Relaxed structures: I4/mmm NbGa3(112) on Fm-3m Cu(110)

2 cells of NbGa3(112) on 6 of Cu(110), with [11-1] along [1-10]; the film is strained by +0.2% and −1.0% in the plane and +0.5% along its normal. The learned potential PET-MAD placed the film on the substrate, for up to three pairs of terminations. DFT then relaxed up to 6 Å on each side of the interface, with the rest of the substrate held and the rest of the film rigid, and the same atoms of each slab alone.

The interface (60 Cu, 36 Ga and 12 Nb atoms), relaxed in r2SCAN+rVV10:
108
Lattice="5.0479 0 0 0 10.7081 0 0 0 38.4" pbc="T T F"
Cu 1.266 1.783 6.755
Cu 3.789 1.783 6.755
Cu 1.266 5.352 6.755
Cu 3.789 5.352 6.755
Cu 1.266 8.921 6.755
Cu 3.789 8.921 6.755
Cu 0.004 3.568 7.891
Cu 2.528 3.568 7.891
Cu 0.004 7.137 7.891
Cu 2.528 7.137 7.891
Cu 0.004 10.706 7.891
Cu 2.528 10.706 7.891
Cu 1.267 1.785 9.188
Cu 3.791 1.785 9.188
Cu 1.267 5.354 9.188
Cu 3.791 5.354 9.188
Cu 1.267 8.924 9.188
Cu 3.791 8.924 9.188
Cu 0.001 0 10.423
Cu 2.525 0 10.423
Cu 0.001 3.569 10.423
Cu 2.525 3.569 10.423
Cu 0.001 7.139 10.423
Cu 2.525 7.139 10.423
Cu 1.262 1.785 11.661
Cu 3.786 1.785 11.661
Cu 1.262 5.354 11.661
Cu 3.786 5.354 11.661
Cu 1.262 8.924 11.661
Cu 3.786 8.924 11.661
Cu 2.518 0.013 12.925
Cu 5.044 0.013 12.916
Cu 2.52 3.57 12.932
Cu 5.042 3.57 12.925
Cu 2.518 7.125 12.926
Cu 5.044 7.125 12.917
Cu 3.779 8.923 14.132
Cu 1.252 1.805 14.191
Cu 3.774 1.804 14.185
Cu 1.252 5.334 14.192
Cu 3.775 5.335 14.186
Cu 1.252 8.922 14.158
Cu 2.512 0.025 15.42
Cu 5.024 0.033 15.403
Cu 2.512 7.112 15.422
Cu 5.024 7.104 15.405
Cu 2.51 3.57 15.475
Cu 5.037 3.57 15.453
Cu 1.226 8.923 16.608
Cu 3.764 8.924 16.592
Cu 3.762 1.776 16.749
Cu 1.248 1.772 16.775
Cu 1.247 5.366 16.779
Cu 3.762 5.361 16.753
Cu 5.021 3.565 17.931
Cu 2.496 7.24 17.902
Cu 5.014 7.207 17.869
Cu 2.495 10.609 17.9
Cu 5.014 10.643 17.867
Cu 2.51 3.566 17.982
Ga 1.166 8.931 19.432
Ga 3.78 5.027 19.632
Ga 3.781 2.137 19.654
Nb 1.225 0.932 20.009
Ga 1.25 3.58 19.982
Nb 1.225 6.226 20.013
Ga 3.761 7.588 19.988
Ga 3.763 10.281 19.987
Nb 4.942 8.932 22.144
Ga 4.853 0.913 22.187
Ga 2.441 2.257 22.183
Ga 2.441 4.901 22.182
Ga 4.848 6.243 22.186
Ga 2.361 7.594 22.201
Ga 2.362 10.27 22.2
Nb 4.945 3.578 22.262
Ga 3.55 8.933 24.449
Nb 3.56 0.894 24.51
Ga 1.048 2.239 24.485
Ga 3.562 3.579 24.505
Ga 1.048 4.919 24.484
Nb 3.56 6.263 24.511
Ga 1.031 7.588 24.499
Ga 1.032 10.277 24.498
Ga 2.192 0.902 26.783
Ga 4.717 2.243 26.784
Nb 2.192 3.579 26.784
Ga 4.716 4.915 26.783
Ga 2.192 6.256 26.783
Ga 4.717 7.597 26.784
Nb 2.192 8.933 26.784
Ga 4.716 10.269 26.783
Nb 0.803 0.899 29.078
Ga 3.347 2.211 29.1
Ga 0.893 3.575 29.064
Ga 3.348 4.936 29.096
Nb 0.803 6.253 29.078
Ga 3.347 7.565 29.1
Ga 0.893 8.929 29.064
Ga 3.348 10.29 29.096
Nb 4.496 3.576 31.218
Nb 4.496 8.93 31.218
Ga 1.947 2.293 31.388
Ga 1.946 4.868 31.381
Ga 1.947 7.647 31.388
Ga 1.946 10.222 31.381
Ga 4.481 0.896 31.734
Ga 4.481 6.25 31.734

The strained slab of I4/mmm NbGa3(112) alone (36 Ga and 12 Nb atoms), relaxed in r2SCAN+rVV10:
48
Lattice="5.0479 0 0 0 10.7081 0 0 0 25.6" pbc="T T F"
Ga 1.174 3.578 6.738
Ga 1.174 8.932 6.738
Ga 3.74 2.191 7.039
Ga 3.74 4.965 7.039
Ga 3.74 7.545 7.04
Ga 3.74 10.319 7.039
Nb 1.177 0.901 7.191
Nb 1.177 6.255 7.191
Ga 4.779 0.901 9.349
Ga 2.337 2.255 9.329
Nb 4.887 3.578 9.346
Ga 2.337 4.9 9.329
Ga 4.779 6.255 9.349
Ga 2.337 7.609 9.329
Nb 4.887 8.932 9.346
Ga 2.337 10.254 9.329
Ga 0.984 2.235 11.636
Ga 3.497 3.578 11.614
Ga 0.985 4.92 11.636
Ga 0.984 7.589 11.636
Ga 3.497 8.931 11.614
Ga 0.985 10.274 11.636
Nb 3.508 0.9 11.677
Nb 3.508 6.255 11.677
Ga 2.14 0.9 13.934
Ga 4.665 2.242 13.935
Nb 2.14 3.578 13.934
Ga 4.664 4.913 13.934
Ga 2.14 6.255 13.934
Ga 4.665 7.596 13.935
Nb 2.14 8.932 13.934
Ga 4.664 10.267 13.934
Nb 0.751 0.898 16.229
Ga 0.841 3.574 16.215
Ga 3.296 4.935 16.247
Nb 0.751 6.252 16.229
Ga 0.841 8.928 16.215
Ga 3.296 10.289 16.247
Ga 3.295 2.21 16.251
Ga 3.295 7.564 16.251
Nb 4.445 3.574 18.369
Nb 4.445 8.929 18.369
Ga 1.895 2.292 18.539
Ga 1.894 4.866 18.532
Ga 1.895 7.646 18.539
Ga 1.894 10.22 18.532
Ga 4.429 0.895 18.885
Ga 4.429 6.249 18.885
